Relaxed structures from a DFT study of Re on Al's site paired with one Al vacancy in Re2Al (I4/mmm)

They can include metastable forms and reference structures, such as a clean host or a free molecule. Learned potentials proposed many of the starting structures, and made any amorphous part.

A periodic cell (Al30Re65), relaxed in r2SCAN:
95
Lattice="0 -11.9363 0 -11.9363 0 0 -5.9681 -5.9681 -9.5668" pbc="T T T"
Al -14.91 -14.919 -9.556
Al -8.951 -14.92 -9.562
Al -14.911 -11.938 -9.556
Al -8.951 -11.937 -9.562
Al -11.941 -14.913 -9.55
Al -11.941 -11.943 -9.55
Re -16.414 -16.415 -7.955
Re -16.414 -10.442 -7.954
Re -16.414 -7.46 -7.953
Re -13.429 -7.46 -7.952
Re -10.443 -7.46 -7.952
Re -7.458 -7.46 -7.959
Re -13.422 -16.402 -7.928
Re -10.443 -16.411 -7.936
Re -7.467 -16.409 -7.935
Re -16.413 -13.428 -7.948
Re -13.424 -13.428 -7.903
Re -10.441 -13.428 -7.898
Re -7.466 -13.428 -7.93
Re -13.422 -10.454 -7.928
Re -10.443 -10.445 -7.935
Re -7.467 -10.448 -7.935
Re -14.94 -14.929 -6.378
Re -11.906 -14.924 -6.356
Re -8.963 -14.916 -6.385
Re -5.966 -14.923 -6.405
Re -14.94 -11.928 -6.378
Re -11.906 -11.933 -6.356
Re -8.963 -11.941 -6.385
Re -5.966 -11.934 -6.405
Re -14.924 -8.951 -6.406
Re -11.933 -8.947 -6.404
Re -8.949 -8.943 -6.403
Re -5.971 -8.947 -6.406
Re -14.924 -5.969 -6.406
Re -11.932 -5.973 -6.405
Re -8.949 -5.977 -6.403
Re -5.971 -5.973 -6.406
Re -13.4 -13.428 -4.784
Al -7.478 -13.429 -4.784
Al -4.526 -13.428 -4.783
Al -13.427 -10.403 -4.783
Al -10.419 -10.431 -4.784
Al -7.46 -10.444 -4.783
Al -4.501 -10.419 -4.784
Al -13.429 -7.46 -4.783
Al -10.444 -7.46 -4.783
Al -7.458 -7.46 -4.783
Al -4.477 -7.46 -4.783
Al -13.427 -4.517 -4.783
Al -10.419 -4.49 -4.784
Al -7.46 -4.476 -4.783
Al -4.501 -4.501 -4.783
Re -11.906 -11.933 -3.211
Re -8.963 -11.941 -3.183
Re -5.966 -11.934 -3.162
Re -3.004 -11.928 -3.189
Re -2.988 -8.951 -3.16
Re -11.933 -8.947 -3.162
Re -8.949 -8.943 -3.163
Re -5.971 -8.947 -3.16
Re -11.933 -5.973 -3.162
Re -8.949 -5.977 -3.163
Re -5.971 -5.973 -3.159
Re -2.987 -5.969 -3.16
Re -11.906 -2.987 -3.211
Re -8.963 -2.979 -3.182
Re -5.966 -2.987 -3.161
Re -3.004 -2.992 -3.189
Re -10.441 -1.492 -1.67
Re -1.487 -1.492 -1.665
Re -1.485 -10.454 -1.639
Re -10.443 -10.446 -1.631
Re -7.467 -10.448 -1.631
Re -4.477 -10.442 -1.612
Re -10.443 -7.46 -1.615
Re -7.459 -7.46 -1.608
Re -4.477 -7.46 -1.613
Re -1.493 -7.46 -1.615
Re -10.443 -4.474 -1.631
Re -7.468 -4.472 -1.631
Re -4.477 -4.478 -1.612
Re -1.485 -4.466 -1.638
Re -7.467 -1.492 -1.637
Re -4.476 -1.492 -1.619
Al -11.94 -11.943 -0.017
Al -8.951 -11.937 -0.005
Al -5.975 -11.932 0
Al -2.974 -11.938 -0.011
Al -0.007 -8.957 0
Al -0.007 -5.963 0
Al -11.941 -2.977 -0.017
Al -8.952 -2.983 -0.005
Al -5.975 -2.988 0
Al -2.974 -2.982 -0.01

A periodic cell (Al30Re65), relaxed in r2SCAN:
95
Lattice="0 -11.9363 0 -11.9363 0 0 -5.9681 -5.9681 -9.5668" pbc="T T T"
Al -14.915 -14.915 -9.565
Al -11.948 -14.91 -9.558
Al -14.91 -11.948 -9.558
Al -8.952 -11.935 -9.56
Al -11.935 -8.952 -9.56
Al -11.942 -11.942 -9.55
Re -16.412 -16.412 -7.956
Re -10.443 -16.414 -7.954
Re -7.459 -16.414 -7.957
Re -16.414 -10.443 -7.954
Re -16.414 -7.459 -7.957
Re -13.429 -16.409 -7.948
Re -16.41 -13.429 -7.949
Re -13.422 -13.422 -7.904
Re -10.444 -13.427 -7.927
Re -7.466 -13.422 -7.936
Re -13.427 -10.443 -7.927
Re -10.442 -10.441 -7.901
Re -7.466 -10.442 -7.93
Re -13.422 -7.466 -7.936
Re -10.442 -7.466 -7.93
Re -7.467 -7.467 -7.938
Re -14.933 -14.933 -6.38
Re -11.92 -14.94 -6.377
Re -8.95 -14.929 -6.403
Re -5.969 -14.925 -6.409
Re -14.94 -11.92 -6.377
Re -11.912 -11.912 -6.37
Re -8.957 -11.93 -6.386
Re -5.965 -11.933 -6.406
Re -11.93 -8.957 -6.386
Re -8.958 -8.958 -6.378
Re -14.929 -8.95 -6.403
Re -5.965 -8.948 -6.403
Re -14.925 -5.969 -6.409
Re -11.933 -5.964 -6.406
Re -8.949 -5.965 -6.404
Re -5.97 -5.97 -6.409
Re -13.42 -13.42 -4.784
Al -10.399 -13.414 -4.784
Al -7.458 -13.429 -4.784
Al -4.526 -13.431 -4.783
Al -13.414 -10.399 -4.784
Al -7.471 -10.447 -4.784
Al -4.502 -10.42 -4.784
Al -13.429 -7.458 -4.784
Al -10.447 -7.471 -4.783
Al -7.458 -7.458 -4.784
Al -4.478 -7.456 -4.784
Al -13.431 -4.526 -4.784
Al -10.42 -4.502 -4.784
Al -7.456 -4.478 -4.784
Al -4.5 -4.5 -4.784
Re -11.912 -11.912 -3.198
Re -8.957 -11.929 -3.182
Re -5.965 -11.933 -3.162
Re -3.003 -11.92 -3.19
Re -11.93 -8.957 -3.181
Re -8.958 -8.958 -3.189
Re -5.965 -8.949 -3.164
Re -2.993 -8.95 -3.164
Re -11.933 -5.964 -3.162
Re -8.949 -5.965 -3.164
Re -5.97 -5.97 -3.158
Re -2.988 -5.969 -3.158
Re -11.92 -3.003 -3.19
Re -8.95 -2.993 -3.164
Re -5.969 -2.988 -3.158
Re -2.997 -2.997 -3.187
Re -10.441 -10.442 -1.667
Re -1.486 -1.486 -1.664
Re -7.466 -10.442 -1.638
Re -4.478 -10.443 -1.613
Re -1.491 -10.443 -1.64
Re -10.442 -7.466 -1.638
Re -7.467 -7.467 -1.629
Re -4.478 -7.459 -1.61
Re -1.486 -7.466 -1.631
Re -10.443 -4.477 -1.613
Re -7.459 -4.478 -1.61
Re -4.476 -4.476 -1.611
Re -1.492 -4.473 -1.619
Re -10.443 -1.49 -1.64
Re -7.466 -1.486 -1.631
Re -4.473 -1.492 -1.619
Al -11.942 -11.942 -0.018
Al -8.952 -11.935 -0.008
Al -11.935 -8.952 -0.008
Al -2.979 -8.947 0
Al -0.004 -5.972 0
Al -8.947 -2.979 0
Al -2.979 -2.979 -0.002
Al -0.012 -2.973 -0.009
Al -5.973 -0.004 0
Al -2.973 -0.012 -0.01

A periodic cell (Al30Re65), relaxed in r2SCAN:
95
Lattice="0 -11.9363 0 -11.9363 0 0 -5.9681 -5.9681 -9.5668" pbc="T T T"
Al -14.907 -14.909 -9.56
Al -11.941 -14.91 -9.56
Al -14.908 -11.943 -9.56
Al -11.94 -11.942 -9.56
Re -16.415 -16.417 -7.976
Re -10.448 -16.413 -7.955
Re -7.454 -16.419 -7.976
Re -7.46 -13.421 -7.954
Re -16.411 -10.45 -7.955
Re -10.442 -10.444 -7.951
Re -7.459 -10.449 -7.955
Re -16.417 -7.455 -7.976
Re -13.419 -7.462 -7.954
Re -10.447 -7.461 -7.955
Re -7.454 -7.455 -7.978
Re -13.42 -16.41 -7.948
Re -16.408 -13.422 -7.948
Re -13.425 -13.426 -7.92
Re -10.445 -13.428 -7.944
Re -13.426 -10.447 -7.943
Re -5.97 -5.971 -6.466
Re -14.936 -14.938 -6.395
Re -11.923 -14.934 -6.375
Re -8.943 -14.93 -6.422
Re -5.969 -14.927 -6.43
Re -14.932 -11.924 -6.375
Re -11.921 -11.923 -6.381
Re -8.95 -11.934 -6.401
Re -5.97 -11.933 -6.405
Re -11.932 -8.951 -6.401
Re -14.928 -8.945 -6.422
Re -8.941 -8.943 -6.42
Re -5.97 -8.945 -6.428
Re -14.925 -5.971 -6.43
Re -11.932 -5.971 -6.405
Re -8.943 -5.972 -6.428
Re -13.418 -13.42 -4.778
Al -10.396 -13.427 -4.776
Al -7.463 -13.433 -4.785
Al -4.52 -13.433 -4.786
Al -13.425 -10.398 -4.776
Al -10.419 -10.421 -4.775
Al -7.464 -10.439 -4.784
Al -4.495 -10.416 -4.785
Al -13.431 -7.465 -4.785
Al -10.437 -7.465 -4.784
Al -7.457 -7.459 -4.794
Al -4.477 -7.46 -4.795
Al -13.432 -4.522 -4.786
Al -10.414 -4.497 -4.786
Al -7.458 -4.479 -4.795
Al -4.501 -4.503 -4.796
Re -5.969 -11.934 -3.166
Re -2.994 -11.925 -3.174
Re -5.97 -8.948 -3.168
Re -11.932 -5.971 -3.166
Re -8.946 -5.972 -3.168
Re -5.97 -5.972 -3.171
Re -2.987 -5.972 -3.17
Re -11.923 -2.995 -3.174
Re -5.97 -2.989 -3.17
Re -2.988 -2.99 -3.182
Re -11.922 -11.923 -3.134
Re -8.954 -11.934 -3.141
Re -11.932 -8.956 -3.141
Re -8.954 -8.955 -3.146
Re -2.978 -8.957 -3.147
Re -8.956 -2.98 -3.147
Re -10.45 -10.451 -1.589
Re -1.484 -10.456 -1.597
Re -7.452 -10.443 -1.616
Re -4.482 -10.445 -1.617
Re -10.441 -7.454 -1.616
Re -7.456 -7.458 -1.617
Re -4.478 -7.458 -1.62
Re -1.491 -7.454 -1.617
Re -10.444 -4.483 -1.617
Re -7.457 -4.479 -1.62
Re -4.476 -4.477 -1.624
Re -1.492 -4.481 -1.624
Re -10.454 -1.486 -1.597
Re -7.452 -1.493 -1.617
Re -4.479 -1.494 -1.624
Re -1.487 -1.489 -1.624
Al -0.001 -8.96 -0.002
Al -2.985 -8.949 -0.003
Al -11.936 -5.968 -0.002
Al -2.986 -5.968 -0.003
Al -8.947 -2.987 -0.003
Al -5.966 -2.988 -0.003
Al -2.978 -2.98 -0.013
Al -0.008 -2.968 -0.014
Al -8.959 -0.003 -0.002
Al -5.966 -0.001 -0.002
Al -2.967 -0.01 -0.014

A periodic cell (Al30Re65), relaxed in r2SCAN:
95
Lattice="0 -11.9363 0 -11.9363 0 0 -5.9681 -5.9681 -9.5668" pbc="T T T"
Al -11.932 -14.914 -9.557
Al -14.912 -11.933 -9.557
Al -11.934 -11.935 -9.557
Al -8.96 -11.933 -9.56
Al -5.97 -11.929 -9.564
Al -11.931 -8.962 -9.56
Al -11.928 -5.972 -9.564
Re -16.406 -16.407 -7.98
Re -13.428 -16.409 -7.952
Re -7.47 -16.404 -7.969
Re -16.407 -13.429 -7.952
Re -10.437 -10.438 -7.952
Re -16.403 -7.471 -7.968
Re -7.466 -7.467 -7.968
Re -10.436 -16.41 -7.948
Re -13.437 -13.438 -7.944
Re -10.434 -13.439 -7.949
Re -7.476 -13.426 -7.943
Re -16.409 -10.437 -7.948
Re -13.437 -10.435 -7.949
Re -7.476 -10.444 -7.941
Re -13.424 -7.478 -7.943
Re -10.442 -7.477 -7.941
Re -14.914 -14.915 -6.362
Re -11.93 -14.937 -6.382
Re -8.96 -14.913 -6.381
Re -5.965 -14.923 -6.412
Re -14.936 -11.931 -6.382
Re -11.943 -11.944 -6.429
Re -8.97 -11.936 -6.365
Re -5.972 -11.935 -6.412
Re -14.912 -8.962 -6.381
Re -11.935 -8.972 -6.365
Re -8.957 -8.959 -6.38
Re -5.971 -8.949 -6.403
Re -14.922 -5.967 -6.412
Re -11.933 -5.974 -6.412
Re -8.947 -5.972 -6.403
Re -5.968 -5.969 -6.429
Al -7.449 -13.432 -4.788
Al -4.517 -13.429 -4.793
Al -7.451 -10.441 -4.783
Al -4.503 -10.429 -4.789
Al -13.43 -7.45 -4.788
Al -10.439 -7.452 -4.783
Al -7.451 -7.452 -4.795
Al -4.481 -7.451 -4.797
Al -13.428 -4.518 -4.793
Al -10.427 -4.504 -4.789
Al -7.45 -4.482 -4.797
Al -4.496 -4.497 -4.799
Re -13.376 -13.377 -4.738
Al -10.496 -13.355 -4.697
Al -13.354 -10.498 -4.697
Al -10.47 -10.472 -4.713
Re -5.962 -11.937 -3.161
Re -2.996 -11.942 -3.175
Re -8.937 -8.939 -3.171
Re -5.966 -8.942 -3.173
Re -2.985 -8.942 -3.183
Re -11.935 -5.963 -3.161
Re -8.94 -5.967 -3.173
Re -5.968 -5.97 -3.173
Re -2.99 -5.966 -3.174
Re -11.941 -2.997 -3.175
Re -8.94 -2.987 -3.183
Re -5.964 -2.991 -3.174
Re -2.994 -2.996 -3.201
Re -8.916 -11.935 -3.123
Re -11.934 -8.918 -3.123
Re -10.462 -10.464 -1.665
Re -1.47 -10.461 -1.661
Re -10.46 -1.472 -1.661
Re -1.457 -1.458 -1.673
Re -7.442 -10.431 -1.619
Re -4.479 -10.435 -1.627
Re -7.456 -7.457 -1.608
Re -4.471 -7.459 -1.616
Re -10.429 -7.443 -1.619
Re -1.507 -7.444 -1.62
Re -10.434 -4.48 -1.627
Re -7.457 -4.472 -1.616
Re -4.473 -4.475 -1.615
Re -1.504 -4.474 -1.626
Re -7.442 -1.508 -1.619
Re -4.473 -1.505 -1.626
Re -11.936 -11.937 -0.084
Al -8.953 -8.955 -0.017
Al -2.975 -8.961 -0.026
Al -0.002 -8.911 -0.001
Al -8.96 -2.976 -0.026
Al -2.97 -2.971 -0.03
Al -0.004 -3.02 -0.005
Al -8.91 -0.004 0
Al -3.019 -0.006 -0.005

A periodic cell (Al30Re65), relaxed in r2SCAN:
95
Lattice="0 -11.9363 0 -11.9363 0 0 -5.9681 -5.9681 -9.5668" pbc="T T T"
Al -8.96 -14.919 -9.565
Al -8.961 -11.929 -9.557
Al -5.974 -11.928 -9.562
Al -14.919 -8.96 -9.565
Al -11.929 -8.961 -9.557
Al -11.928 -5.974 -9.562
Al -11.935 -14.911 -9.547
Al -14.911 -11.935 -9.547
Al -11.933 -11.933 -9.542
Re -13.44 -16.413 -7.971
Re -7.448 -16.416 -7.991
Re -16.412 -13.44 -7.971
Re -7.457 -13.435 -7.97
Re -7.465 -10.441 -7.958
Re -13.435 -7.457 -7.971
Re -10.441 -7.465 -7.958
Re -7.453 -7.453 -7.984
Re -16.416 -7.448 -7.991
Re -16.413 -16.413 -7.878
Re -10.444 -16.415 -7.947
Re -13.435 -13.435 -7.931
Re -10.447 -13.427 -7.937
Re -16.415 -10.444 -7.947
Re -13.427 -10.447 -7.937
Re -10.439 -10.44 -7.932
Re -14.919 -14.919 -6.372
Re -11.939 -14.934 -6.377
Re -8.939 -14.927 -6.414
Re -5.987 -14.914 -6.405
Re -14.934 -11.939 -6.377
Re -11.931 -11.931 -6.354
Re -8.942 -11.936 -6.382
Re -5.975 -11.941 -6.414
Re -14.927 -8.939 -6.414
Re -11.936 -8.942 -6.382
Re -8.937 -8.937 -6.387
Re -5.973 -8.937 -6.417
Re -14.914 -5.987 -6.405
Re -11.941 -5.975 -6.414
Re -8.937 -5.973 -6.417
Re -5.985 -5.985 -6.406
Al -10.394 -13.468 -4.785
Al -7.467 -13.425 -4.764
Al -4.528 -13.44 -4.801
Al -13.468 -10.394 -4.785
Al -7.419 -10.437 -4.786
Al -4.507 -10.416 -4.796
Al -13.425 -7.467 -4.764
Al -7.467 -7.467 -4.763
Al -4.482 -7.454 -4.797
Al -10.437 -7.419 -4.786
Al -13.44 -4.528 -4.802
Al -10.416 -4.507 -4.796
Al -7.454 -4.482 -4.797
Al -4.501 -4.502 -4.798
Re -13.402 -13.402 -4.692
Re -10.417 -10.417 -4.71
Re -11.883 -11.883 -3.156
Re -5.963 -11.945 -3.162
Re -3.031 -11.931 -3.194
Re -5.963 -8.933 -3.16
Re -3.006 -8.936 -3.161
Re -11.945 -5.963 -3.162
Re -8.933 -5.963 -3.16
Re -5.975 -5.975 -3.171
Re -2.989 -5.976 -3.171
Re -11.931 -3.031 -3.194
Re -8.936 -3.006 -3.161
Re -5.976 -2.989 -3.171
Re -3.009 -3.009 -3.206
Re -8.972 -11.911 -3.112
Re -11.911 -8.972 -3.112
Re -8.969 -8.969 -3.101
Re -1.528 -10.445 -1.672
Re -10.445 -1.529 -1.672
Re -1.501 -1.501 -1.653
Re -7.425 -10.44 -1.647
Re -4.482 -10.44 -1.612
Re -7.45 -7.45 -1.586
Re -4.48 -7.454 -1.604
Re -1.502 -7.453 -1.602
Re -10.44 -7.425 -1.647
Re -10.44 -4.483 -1.612
Re -7.454 -4.48 -1.604
Re -4.48 -4.48 -1.612
Re -1.501 -4.477 -1.62
Re -7.453 -1.502 -1.602
Re -4.476 -1.501 -1.62
Al -11.889 -11.889 -0.092
Al -9.015 -11.88 -0.074
Al -11.88 -9.015 -0.074
Al -8.996 -8.996 -0.048
Al -2.982 -2.983 -0.011
Al -0.012 -2.984 -0.015
Al -2.984 -0.012 -0.015

A periodic cell (Al30Re65), relaxed in r2SCAN:
95
Lattice="0 -11.9363 0 -11.9363 0 0 -5.9681 -5.9681 -9.5668" pbc="T T T"
Al -11.939 -14.913 -9.562
Al -14.912 -11.94 -9.562
Al -8.959 -11.933 -9.562
Al -5.968 -11.937 -9.563
Al -11.932 -8.96 -9.562
Al -11.936 -5.968 -9.563
Al -14.893 -14.894 -9.549
Al -8.979 -14.893 -9.547
Al -11.935 -11.937 -9.545
Al -14.892 -8.98 -9.547
Al -8.979 -8.98 -9.549
Re -16.408 -16.41 -7.954
Re -7.463 -7.464 -7.954
Re -13.44 -16.409 -7.949
Re -10.433 -16.413 -7.947
Re -7.468 -16.405 -7.945
Re -16.408 -13.441 -7.95
Re -13.393 -13.393 -7.893
Re -10.467 -13.405 -7.912
Re -7.459 -13.44 -7.947
Re -13.404 -10.469 -7.912
Re -10.478 -10.479 -7.893
Re -16.412 -10.434 -7.947
Re -7.463 -10.432 -7.95
Re -16.404 -7.468 -7.945
Re -13.438 -7.46 -7.947
Re -10.431 -7.464 -7.95
Re -14.93 -14.931 -6.37
Re -11.944 -14.929 -6.399
Re -8.956 -14.916 -6.38
Re -5.967 -14.926 -6.399
Re -14.929 -11.945 -6.399
Re -8.942 -11.929 -6.399
Re -5.968 -11.937 -6.419
Re -14.915 -8.957 -6.38
Re -11.927 -8.944 -6.399
Re -8.941 -8.942 -6.37
Re -5.968 -8.947 -6.399
Re -14.924 -5.968 -6.399
Re -11.936 -5.969 -6.419
Re -8.947 -5.969 -6.399
Re -5.968 -5.968 -6.405
Al -10.519 -13.353 -4.879
Al -13.352 -10.52 -4.879
Re -13.406 -13.407 -4.826
Al -7.435 -13.441 -4.781
Al -4.52 -13.424 -4.783
Re -10.466 -10.467 -4.826
Al -7.415 -10.449 -4.783
Al -4.501 -10.432 -4.781
Al -4.473 -7.463 -4.781
Al -13.44 -7.436 -4.781
Al -10.448 -7.417 -4.783
Al -7.443 -7.444 -4.781
Al -13.423 -4.521 -4.782
Al -10.431 -4.501 -4.781
Al -7.462 -4.474 -4.781
Al -4.492 -4.493 -4.781
Re -11.936 -11.937 -3.166
Re -8.94 -11.94 -3.183
Re -5.968 -11.937 -3.151
Re -2.995 -11.933 -3.182
Re -8.953 -8.955 -3.21
Re -5.971 -8.951 -3.162
Re -2.969 -8.968 -3.184
Re -11.939 -8.941 -3.182
Re -11.936 -5.969 -3.151
Re -8.95 -5.972 -3.162
Re -5.968 -5.968 -3.169
Re -2.985 -5.965 -3.162
Re -11.932 -2.996 -3.183
Re -8.966 -2.969 -3.184
Re -5.964 -2.986 -3.162
Re -2.982 -2.983 -3.21
Re -10.435 -10.436 -1.623
Re -7.466 -10.44 -1.615
Re -4.469 -10.44 -1.615
Re -1.498 -10.438 -1.616
Re -10.439 -7.468 -1.616
Re -7.455 -7.456 -1.619
Re -4.472 -7.463 -1.63
Re -1.496 -7.467 -1.615
Re -10.439 -4.47 -1.615
Re -7.463 -4.473 -1.63
Re -4.48 -4.481 -1.619
Re -1.496 -4.47 -1.616
Re -10.437 -1.499 -1.616
Re -7.466 -1.497 -1.615
Re -4.469 -1.497 -1.616
Re -1.5 -1.501 -1.623
Al -11.935 -11.936 -0.006
Al -8.959 -11.935 -0.005
Al -2.976 -11.938 -0.005
Al -11.934 -8.96 -0.005
Al -11.937 -2.977 -0.005

A periodic cell (Al30Re65), relaxed in r2SCAN:
95
Lattice="0 -11.9363 0 -11.9363 0 0 -5.9681 -5.9681 -9.5668" pbc="T T T"
Al -14.909 -14.92 -9.559
Al -5.986 -14.903 -9.559
Al -14.909 -11.939 -9.556
Al -6 -8.972 -9.561
Al -11.917 -14.887 -9.532
Al -11.934 -11.937 -9.549
Al -8.953 -11.934 -9.541
Al -11.906 -8.982 -9.542
Re -16.417 -16.411 -7.958
Re -10.456 -16.423 -7.954
Re -7.449 -16.423 -7.96
Re -16.405 -10.428 -7.956
Re -16.419 -7.47 -7.954
Re -13.422 -7.467 -7.951
Re -10.454 -7.466 -7.954
Re -7.452 -7.463 -7.957
Re -13.42 -16.405 -7.94
Re -16.402 -13.442 -7.949
Re -13.43 -13.436 -7.917
Re -10.416 -13.403 -7.887
Re -7.487 -13.404 -7.905
Re -10.408 -10.475 -7.895
Re -7.483 -10.467 -7.911
Re -13.424 -10.433 -7.941
Re -5.942 -11.934 -6.451
Re -8.947 -14.954 -6.445
Re -14.94 -14.944 -6.37
Re -11.92 -14.933 -6.353
Re -5.967 -14.93 -6.395
Re -14.926 -11.927 -6.384
Re -11.935 -11.908 -6.371
Re -5.972 -8.952 -6.384
Re -14.924 -8.948 -6.398
Re -11.937 -8.943 -6.365
Re -8.948 -8.934 -6.392
Re -14.927 -5.972 -6.407
Re -11.934 -5.973 -6.399
Re -8.948 -5.976 -6.415
Re -5.967 -5.973 -6.404
Al -10.322 -13.35 -4.879
Al -7.508 -10.513 -4.859
Re -13.441 -13.447 -4.767
Al -7.482 -13.404 -4.84
Al -4.526 -13.427 -4.788
Re -10.361 -10.474 -4.835
Al -13.467 -10.401 -4.777
Al -4.496 -10.42 -4.784
Al -4.479 -7.462 -4.78
Al -13.444 -7.447 -4.777
Al -10.44 -7.418 -4.777
Al -7.447 -7.433 -4.78
Al -13.428 -4.531 -4.78
Al -10.417 -4.508 -4.784
Al -7.461 -4.485 -4.784
Al -4.503 -4.505 -4.783
Re -11.933 -11.921 -3.203
Re -5.991 -11.931 -3.192
Re -3.006 -11.922 -3.182
Re -11.921 -8.964 -3.203
Re -5.986 -8.958 -3.18
Re -8.942 -8.931 -3.18
Re -2.988 -8.95 -3.157
Re -11.931 -5.973 -3.156
Re -8.947 -5.967 -3.151
Re -5.972 -5.97 -3.164
Re -2.989 -5.972 -3.164
Re -11.903 -2.988 -3.208
Re -8.951 -2.963 -3.194
Re -5.981 -2.981 -3.178
Re -3.01 -3.004 -3.198
Re -8.955 -11.923 -3.123
Re -1.494 -1.501 -1.651
Re -10.449 -10.429 -1.608
Re -7.45 -10.429 -1.603
Re -4.493 -10.443 -1.618
Re -1.491 -10.446 -1.62
Re -10.443 -7.464 -1.608
Re -7.453 -7.462 -1.606
Re -4.481 -7.46 -1.618
Re -1.495 -7.458 -1.615
Re -10.441 -4.463 -1.619
Re -7.46 -4.463 -1.619
Re -4.478 -4.48 -1.621
Re -1.495 -4.471 -1.634
Re -10.456 -1.501 -1.617
Re -7.452 -1.498 -1.606
Re -4.489 -1.493 -1.632
Al -11.937 -11.946 -0.018
Al -2.989 -8.949 -0.003
Al -0.005 -5.965 -0.004
Al -8.948 -2.975 -0.005
Al -2.985 -2.986 -0.009
Al -8.95 0 0.001
Al -5.977 -0.003 -0.003
Al -2.983 -0.014 -0.012

A periodic cell (Al30Re65), relaxed in r2SCAN:
95
Lattice="0 -11.9363 0 -11.9363 0 0 -5.9681 -5.9681 -9.5668" pbc="T T T"
Al -14.892 -14.893 -9.56
Al -11.946 -14.906 -9.557
Al -14.905 -11.946 -9.557
Al -8.963 -11.934 -9.559
Al -11.933 -8.963 -9.558
Al -11.938 -11.938 -9.548
Re -16.396 -16.396 -7.972
Re -10.445 -16.414 -7.953
Re -7.471 -16.405 -7.984
Re -16.414 -10.445 -7.953
Re -16.405 -7.471 -7.984
Re -7.48 -7.48 -7.967
Re -13.423 -16.408 -7.949
Re -16.407 -13.423 -7.949
Re -13.417 -13.418 -7.901
Re -10.447 -13.426 -7.923
Re -7.475 -13.419 -7.94
Re -13.426 -10.448 -7.923
Re -10.446 -10.447 -7.895
Re -7.475 -10.446 -7.935
Re -13.418 -7.476 -7.94
Re -10.445 -7.476 -7.935
Re -14.919 -14.92 -6.365
Re -11.928 -14.949 -6.374
Re -8.943 -14.936 -6.405
Re -5.968 -14.924 -6.417
Re -14.948 -11.929 -6.375
Re -8.963 -11.931 -6.369
Re -5.973 -11.934 -6.407
Re -11.93 -8.964 -6.368
Re -8.958 -8.959 -6.379
Re -14.935 -8.943 -6.405
Re -5.971 -8.947 -6.411
Re -14.924 -5.969 -6.417
Re -11.933 -5.973 -6.407
Re -8.947 -5.972 -6.411
Re -5.971 -5.971 -6.444
Re -11.925 -11.925 -6.332
Al -10.383 -13.468 -4.798
Al -7.453 -13.431 -4.784
Al -4.523 -13.434 -4.79
Al -13.467 -10.384 -4.798
Al -7.476 -10.444 -4.783
Al -4.514 -10.422 -4.79
Al -13.431 -7.453 -4.784
Al -10.443 -7.476 -4.783
Al -7.454 -7.454 -4.794
Al -4.488 -7.447 -4.799
Al -13.433 -4.523 -4.79
Al -10.421 -4.515 -4.79
Al -7.447 -4.488 -4.799
Al -4.502 -4.502 -4.802
Re -13.384 -13.384 -4.716
Re -8.953 -11.93 -3.159
Re -5.967 -11.933 -3.162
Re -3.012 -11.925 -3.184
Al -11.819 -11.82 -3.249
Re -11.929 -8.954 -3.159
Re -8.958 -8.958 -3.196
Re -5.966 -8.943 -3.176
Re -3.002 -8.94 -3.181
Re -11.933 -5.967 -3.162
Re -8.942 -5.966 -3.176
Re -5.968 -5.968 -3.172
Re -2.996 -5.967 -3.171
Re -11.925 -3.013 -3.184
Re -8.94 -3.002 -3.181
Re -5.967 -2.996 -3.171
Re -2.997 -2.997 -3.199
Re -1.462 -1.462 -1.656
Re -10.41 -10.41 -1.59
Re -7.46 -10.432 -1.636
Re -4.487 -10.432 -1.619
Re -1.496 -10.439 -1.627
Re -10.431 -7.461 -1.636
Re -7.462 -7.463 -1.629
Re -4.48 -7.454 -1.61
Re -1.498 -7.46 -1.638
Re -10.432 -4.487 -1.619
Re -7.454 -4.481 -1.61
Re -4.477 -4.477 -1.611
Re -1.502 -4.475 -1.631
Re -10.439 -1.497 -1.627
Re -7.459 -1.499 -1.637
Re -4.474 -1.503 -1.631
Re -11.93 -11.93 -0.038
Al -2.993 -8.938 -0.014
Al -0.003 -8.899 0
Al -0.004 -5.971 -0.006
Al -8.938 -2.993 -0.013
Al -2.987 -2.987 -0.02
Al -0.012 -3.029 -0.009
Al -8.898 -0.003 0
Al -5.97 -0.004 -0.006
Al -3.029 -0.013 -0.009
